Relaxed structures: Ru on AlGaAs2(001)

The contact is strained to fit the semiconductor's face, in one or more orientations, and the learned potential PET-MAD chose the terminations. DFT then relaxed each cell, with the semiconductor's middle held.

A periodic cell with two interfaces (Al13As26Ga12Ru41), relaxed in r2SCAN:
92
Lattice="4.0147 4.0147 0 -8.0294 4.0147 0 -4.728 0.9171 35.2981" pbc="T T T"
As -6.022 4.015 0
As -2.007 4.015 0
As 2.007 4.015 0
Al -2.007 2.007 1.411
Al -6.022 6.022 1.411
Al -2.007 6.022 1.411
As -4.015 2.007 2.822
As 0 2.007 2.822
As -4.015 6.022 2.822
Ga -8.029 4.015 4.245
Ga -4.015 4.015 4.245
Ga 0 4.015 4.245
As -6.005 4.003 5.653
As 1.998 4.004 5.671
As -2.017 4.064 5.677
Al -2.026 2.032 7.032
Al -5.841 5.994 7.076
Al -2.139 6.061 7.145
As 0.062 1.806 8.296
As -4.065 2.049 8.477
As -4.01 5.803 8.708
Ga 0.085 3.865 9.444
Ga -8.075 3.925 9.863
Ga -4.422 2.758 10.813
As -1.454 3.697 11.334
As 1.822 4.169 11.265
As -6.129 4.597 11.313
Ru -8.211 4.454 12.743
Ru -3.234 3.413 12.868
Ru -1.167 5.469 12.88
Ru -6.263 6.415 12.881
Al -3.705 5.963 13.511
Ru -2.683 0.934 13.553
Ru -0.73 2.924 13.573
Ru -5.732 3.921 13.645
Ru -4.196 2.451 15.138
Ru -2.211 4.41 15.126
Ru -7.281 5.371 15.091
Ru -5.195 7.502 15.092
Ru 0.306 3.92 15.81
Ru -1.711 1.937 15.858
Ru -6.7 2.938 15.883
Ru -4.754 4.924 15.879
Ru -8.242 4.434 17.437
Ru -1.207 5.412 17.44
Ru -6.226 6.451 17.432
Ru -3.204 3.444 17.458
Ru -5.729 3.928 18.15
Ru -2.713 0.923 18.174
Ru -0.701 2.924 18.175
Ru -3.715 5.947 18.163
Ru -4.256 2.401 19.727
Ru -2.187 4.447 19.743
Ru -7.229 5.43 19.739
Ru -5.214 7.462 19.72
Ru -1.72 1.913 20.459
Ru -6.743 2.921 20.505
Ru 0.312 3.936 20.471
Ru -4.706 4.942 20.467
Ru -3.284 3.357 22.004
Ru -8.299 4.384 22.027
Ru -1.138 5.496 22.035
Ru -6.157 6.507 22.003
Ru -5.762 3.951 22.724
Ru -10.739 4.935 22.733
Ru -3.679 5.92 22.734
Ru -8.737 6.947 22.819
As -2.454 4.308 24.18
As -7 5.554 24.172
Ru -4.185 2.457 24.383
Ru -5.252 7.409 24.384
Al -6.729 2.927 24.957
Al -9.751 5.848 24.988
Al -7.714 8.031 24.987
As -4.837 2.847 26.701
As -4.623 7.017 26.701
As -8.732 6.94 26.944
Ga -4.728 4.931 28.054
Ga -8.628 4.907 28.269
Ga -0.828 4.955 28.268
As -10.751 4.932 29.594
As -6.641 4.926 29.645
As -2.815 4.938 29.644
Al -6.735 2.924 31.043
Al -2.721 2.924 31.043
Al -6.735 6.939 31.043
As -4.728 2.924 32.454
As -8.743 6.939 32.454
As -4.728 6.939 32.454
Ga -8.743 4.932 33.876
Ga -4.728 4.932 33.876
Ga -0.713 4.932 33.876

A periodic cell with two interfaces (Al24As52Ga24Ru106), relaxed in r2SCAN:
206
Lattice="-8.0294 0 0 -4.0147 -12.0441 0 -1.3587 3.2151 38.5259" pbc="T T T"
As -10.037 -8.029 0
As -6.022 -8.029 0
As -6.022 -4.015 0
As -2.007 -4.015 0
As -6.022 0 0
As -2.007 0 0
Al -10.037 -10.037 1.411
Al -6.022 -10.037 1.411
Al -10.037 -6.022 1.411
Al -6.022 -6.022 1.411
Al -6.022 -2.007 1.411
Al -2.007 -2.007 1.411
As -8.029 -10.037 2.822
As -4.015 -10.037 2.822
As -8.029 -6.022 2.822
As -4.015 -6.022 2.822
As -8.029 -2.007 2.822
As -4.015 -2.007 2.822
Ga -8.029 -8.029 4.245
Ga -4.015 -8.029 4.245
Ga -8.029 -4.015 4.245
Ga -4.015 -4.015 4.245
Ga -8.029 0 4.245
Ga -4.015 0 4.245
As -6.035 -4.032 5.628
As -6.01 -8.053 5.711
As -10.054 -8.049 5.703
As -1.99 -4.015 5.651
As -6.028 0.01 5.655
As -2 0.014 5.675
Al -6.17 -2.026 7.013
Al -10.112 -10.069 7.133
Al -9.974 -6.007 7.075
Al -6.021 -6.003 7.072
Al -1.871 -2.008 7.066
Al -5.989 -10.063 7.163
As -4.046 -2.097 8.237
As -8.071 -9.958 8.486
As -3.976 -5.931 8.453
As -7.986 -5.928 8.553
As -8.004 -1.685 8.56
As -4.028 -10.108 8.739
Ga -4.249 -0.085 9.499
Ga -3.903 -7.912 9.826
Ga -7.946 -3.75 9.791
Ga -3.932 -3.934 9.86
Ga -7.937 -7.955 9.97
Ga -12.29 -10.927 11.192
As -5.865 -8.152 11.346
As -5.923 -3.817 11.325
As -1.944 -3.563 11.271
As -9.948 -7.913 11.363
As -5.844 -0.447 11.405
As -2.831 -0.385 11.447
Ru -5.761 -2.172 13.143
Ru -2.994 -2.167 13.134
Ru -4.372 0.333 13.246
Ru -9.748 -9.324 13.338
Ru -7.071 -9.315 13.333
Ru -4.424 -9.327 13.296
Ru -11.079 -6.908 13.35
Ru -8.428 -6.947 13.315
Ru -4.405 -4.536 13.331
Ru -8.406 -2.152 13.312
Ru -7.084 0.342 13.303
Ru -1.641 0.349 13.331
Ru -5.74 -6.915 13.384
Ru -9.747 -4.559 13.404
Ru -7.067 -4.557 13.366
Ru -4.383 -2.901 15.308
Ru -11.089 -10.16 15.388
Ru -8.404 -10.183 15.394
Ru -5.732 -10.143 15.378
Ru -9.748 -7.764 15.378
Ru -7.077 -7.765 15.394
Ru -4.392 -7.755 15.398
Ru -8.401 -5.384 15.424
Ru -3.065 -5.354 15.419
Ru -5.727 -5.311 15.41
Ru -9.747 -2.936 15.375
Ru -7.07 -2.931 15.362
Ru -8.391 -0.562 15.359
Ru -5.713 -0.532 15.391
Ru -3.053 -0.537 15.362
Ru -9.749 -9.343 17.5
Ru -7.076 -9.348 17.506
Ru -4.395 -9.345 17.495
Ru -11.085 -6.939 17.506
Ru -8.413 -6.945 17.508
Ru -5.734 -6.932 17.491
Ru -9.749 -4.518 17.497
Ru -7.072 -4.516 17.498
Ru -4.392 -4.503 17.494
Ru -8.409 -2.125 17.513
Ru -5.731 -2.117 17.479
Ru -3.059 -2.116 17.49
Ru -7.069 0.285 17.476
Ru -4.385 0.283 17.486
Ru -1.709 0.287 17.478
Ru -11.088 -10.188 19.629
Ru -8.409 -10.186 19.626
Ru -5.733 -10.191 19.63
Ru -9.753 -7.773 19.642
Ru -4.402 -7.772 19.638
Ru -8.412 -5.362 19.639
Ru -5.736 -5.358 19.626
Ru -3.06 -5.363 19.63
Ru -7.067 -2.952 19.633
Ru -9.751 -2.948 19.645
Ru -4.396 -2.948 19.628
Ru -8.408 -0.541 19.606
Ru -5.735 -0.549 19.641
Ru -3.055 -0.54 19.62
Ru -7.069 -7.773 19.651
Ru -12.428 -9.359 21.758
Ru -9.755 -9.355 21.762
Ru -7.06 -9.361 21.753
Ru -11.095 -6.926 21.771
Ru -8.414 -6.926 21.758
Ru -5.733 -6.921 21.77
Ru -9.744 -4.519 21.766
Ru -7.062 -4.528 21.785
Ru -4.398 -4.523 21.775
Ru -8.399 -2.115 21.771
Ru -5.731 -2.124 21.757
Ru -3.061 -2.104 21.753
Ru -7.071 0.292 21.772
Ru -4.394 0.289 21.761
Ru -1.717 0.291 21.776
Ru -9.75 -7.767 23.821
Ru -7.068 -7.755 23.835
Ru -9.749 -2.911 23.847
Ru -4.412 -7.778 23.864
Ru -11.087 -5.302 23.877
Ru -8.402 -5.337 23.87
Ru -5.721 -5.337 23.907
Ru -7.06 -2.963 23.895
Ru -4.391 -2.951 23.898
Ru -8.404 -0.528 23.873
Ru -5.727 -0.54 23.888
Ru -3.054 -0.519 23.881
Ru -7.078 1.906 23.878
Ru -4.399 1.888 23.854
Ru -1.694 1.856 23.89
Ru -7.087 -9.298 25.918
Ru -11.087 -6.911 25.89
Ru -8.41 -6.938 25.888
Ru -5.776 -6.931 25.936
Ru -9.701 -4.454 25.92
Ru -8.387 -2.158 25.947
Ru -5.725 -2.112 25.94
Ru -6.999 0.341 25.946
Ru -4.441 0.308 25.919
Ru -9.744 -9.317 26.016
Ru -4.403 -4.495 25.997
Ru -3.074 -2.146 25.983
Ru -12.446 -9.315 26.063
Ru -7.072 -4.544 26.078
Ru -1.698 0.238 26.084
As -10.858 -5.313 27.848
As -8.061 -0.655 27.832
As -3.322 -0.543 27.848
Al -4.375 -7.551 28.016
Al -7.252 -6.277 28.05
Al -1.838 1.837 27.967
As -8.347 -9.397 28.076
Ru -9.801 -7.502 28.131
Al -7.493 -3.25 28.239
Al -7.049 1.995 28.204
Al -3.426 -2.994 28.444
As -5.489 -2.836 29.804
As -9.399 -2.912 29.912
As -5.678 -6.819 29.973
As -5.446 1.267 29.973
As -9.052 1.309 30.13
As -9.344 -6.885 30.306
Ga -5.389 -4.767 31.331
Ga -9.352 -0.859 31.343
Ga -5.365 -0.874 31.314
Ga -5.425 -8.778 31.466
Ga -9.41 -4.746 31.499
Ga -9.35 -8.937 31.572
As -11.453 -4.815 32.846
As -7.355 -0.806 32.815
As -3.356 -0.807 32.783
As -7.356 -8.851 32.942
As -11.42 -8.799 32.884
As -7.359 -4.809 32.851
Al -11.395 -6.822 34.27
Al -7.381 -6.822 34.27
Al -7.381 -2.807 34.27
Al -3.366 -2.807 34.27
Al -7.381 1.208 34.27
Al -3.366 1.208 34.27
As -9.388 -6.822 35.682
As -5.373 -6.822 35.682
As -9.388 -2.807 35.682
As -5.373 -2.807 35.682
As -9.388 1.208 35.682
As -5.373 1.208 35.682
Ga -9.388 -8.829 37.104
Ga -5.373 -8.829 37.104
Ga -9.388 -4.814 37.104
Ga -5.373 -4.814 37.104
Ga -9.388 -0.8 37.104
Ga -5.373 -0.8 37.104

A periodic cell with two interfaces (Al21As44Ga21Ru97), relaxed in r2SCAN:
183
Lattice="4.0147 4.0147 0 -12.0441 8.0294 0 4.443 -1.2857 40.4833" pbc="T T T"
As -6.022 4.015 0
As -2.007 4.015 0
As 2.007 4.015 0
As -10.037 8.029 0
As -6.022 8.029 0
Al -2.007 2.007 1.411
Al 2.007 2.007 1.411
Al -6.022 6.022 1.411
Al -2.007 6.022 1.411
Al -6.022 10.037 1.411
As 0 2.007 2.822
As -8.029 6.022 2.822
As -4.015 6.022 2.822
As 0 6.022 2.822
As -8.029 10.037 2.822
Ga -4.015 4.015 4.245
Ga 0 4.015 4.245
Ga 4.015 4.015 4.245
Ga -8.029 8.029 4.245
Ga -4.015 8.029 4.245
As -6.014 8.027 5.613
As -10.059 8.054 5.64
As -1.966 4.04 5.722
As 1.988 3.995 5.704
As -1.998 7.952 5.673
Al -5.965 5.999 6.954
Al -6.219 10.037 6.991
Al -1.941 2.007 7.109
Al 2.086 1.966 7.148
Al -1.953 6.022 7.231
As -8.068 6.148 8.116
As -4.074 5.926 8.53
As 0.021 1.807 8.598
As 0.155 6.283 8.619
As -8.042 10.243 8.606
Ga -4.21 8.206 9.394
Ga 0.256 4.027 9.488
Ga -8.11 8.046 9.612
Al -4.46 5.749 11.017
As -6.098 8.008 11.013
Ga 0.009 1.23 11.066
Ga -3.542 2.821 11.097
As 2.053 3.371 11.137
As -1.519 4.713 11.224
As -9.85 7.264 11.224
As -2.531 8.017 11.195
Ru -2.819 6.183 12.827
Ru -6.172 9.516 12.936
Ru -4.847 4.191 12.965
Ru -8.172 7.548 13.039
Ru 1.15 0.231 13.118
Ru 3.126 2.197 13.104
Ru 0.529 2.855 13.078
Ru -2.196 3.47 13.146
Ru 2.492 4.829 13.097
Ru -0.169 5.522 13.117
Ru -5.583 6.871 13.123
Ru -3.532 8.938 13.156
Ru -4.345 5.726 15.098
Ru -2.4 7.741 15.131
Ru -5.077 8.451 15.141
Ru -7.724 9.092 15.104
Ru -5.703 11.113 15.149
Ru 1.615 1.746 15.154
Ru -1.049 2.391 15.175
Ru 3.627 3.735 15.152
Ru 0.964 4.407 15.165
Ru -1.744 5.101 15.169
Ru -7.102 6.425 15.182
Ru 0.234 7.094 15.168
Ru 1.176 0.176 17.225
Ru 3.196 2.183 17.241
Ru 0.499 2.861 17.247
Ru -2.184 3.525 17.225
Ru -4.861 4.214 17.241
Ru 2.518 4.867 17.242
Ru -0.166 5.529 17.242
Ru -2.852 6.212 17.231
Ru -5.503 6.871 17.213
Ru -8.197 7.562 17.237
Ru -3.507 8.871 17.247
Ru -6.195 9.565 17.217
Ru 1.633 1.732 19.34
Ru -1.053 2.403 19.347
Ru 3.641 3.736 19.35
Ru 0.96 4.409 19.347
Ru -1.716 5.071 19.337
Ru -4.391 5.754 19.345
Ru -7.066 6.414 19.318
Ru 0.294 7.083 19.326
Ru -2.394 7.752 19.343
Ru -5.061 8.421 19.321
Ru -7.735 9.095 19.342
Ru -5.733 11.099 19.356
Ru 3.172 2.195 21.448
Ru -2.176 3.533 21.447
Ru -4.846 4.196 21.439
Ru -0.176 5.546 21.447
Ru -2.834 6.2 21.442
Ru -5.524 6.882 21.436
Ru -8.19 7.537 21.445
Ru -6.182 9.546 21.435
Ru 1.172 0.194 21.451
Ru 0.504 2.854 21.458
Ru 2.519 4.864 21.454
Ru -3.514 8.89 21.462
Ru 4.312 1.068 23.54
Ru 6.306 3.059 23.55
Ru 0.952 4.419 23.534
Ru -4.389 5.739 23.541
Ru -2.365 7.753 23.529
Ru -5.096 8.413 23.547
Ru 1.631 1.728 23.568
Ru -1.058 2.399 23.551
Ru 3.634 3.738 23.57
Ru -1.711 5.073 23.572
Ru -7.066 6.441 23.56
Ru 0.281 7.078 23.561
Ru 3.213 2.172 25.624
Ru 0.493 2.876 25.622
Ru -2.173 3.496 25.634
Ru 5.184 4.174 25.642
Ru 2.5 4.864 25.637
Ru -2.824 6.207 25.613
Ru -5.503 6.874 25.62
Ru -3.53 8.87 25.575
Ru -0.156 5.528 25.676
Ru -8.213 7.579 25.653
Ru -0.8 8.222 25.653
Ru -6.211 9.533 25.679
Ru 1.622 1.772 27.633
Ru -7.14 6.378 27.619
Ru -2.375 7.814 27.63
Ru -0.995 2.356 27.707
Ru 3.619 3.785 27.742
Ru 0.978 4.394 27.739
Ru -1.728 5.026 27.71
Ru -5.016 8.451 27.706
Ru 4.324 1.07 27.842
Ru 6.305 3.059 27.79
Ru -4.318 5.765 27.794
Ru 0.294 7.06 27.823
As 3.022 2.286 29.602
As -5.687 6.787 29.565
As -2.046 3.366 29.67
Al 5.199 4.394 29.655
Al -0.322 5.344 29.724
As -2.762 6.517 29.703
Al -0.771 8.285 29.773
Ga -8.301 7.41 29.905
Ru -3.38 9.003 29.883
Al -5.962 9.396 29.923
Al 2.428 4.823 30.019
As 4.272 4.736 31.843
As 4.637 0.663 31.908
As 0.563 4.834 31.888
As -4.461 4.707 32.183
As -2.99 8.791 32.252
Ga 0.416 2.748 33.237
Ga 4.352 2.723 33.272
Ga -3.597 6.727 33.438
Ga 0.384 6.738 33.418
Ga -7.481 6.819 33.511
As 6.424 2.735 34.742
As 2.39 2.729 34.768
As -1.565 2.754 34.763
As -1.595 6.684 34.865
As -5.528 6.775 34.928
Al 2.436 0.722 36.228
Al -1.579 4.736 36.228
Al 2.436 4.736 36.228
Al -5.594 8.751 36.228
Al -1.579 8.751 36.228
As 4.443 0.722 37.639
As -3.586 4.736 37.639
As 0.428 4.736 37.639
As 4.443 4.736 37.639
As -3.586 8.751 37.639
Ga 0.428 2.729 39.061
Ga 4.443 2.729 39.061
Ga -7.601 6.744 39.061
Ga -3.586 6.744 39.061
Ga 0.428 6.744 39.061
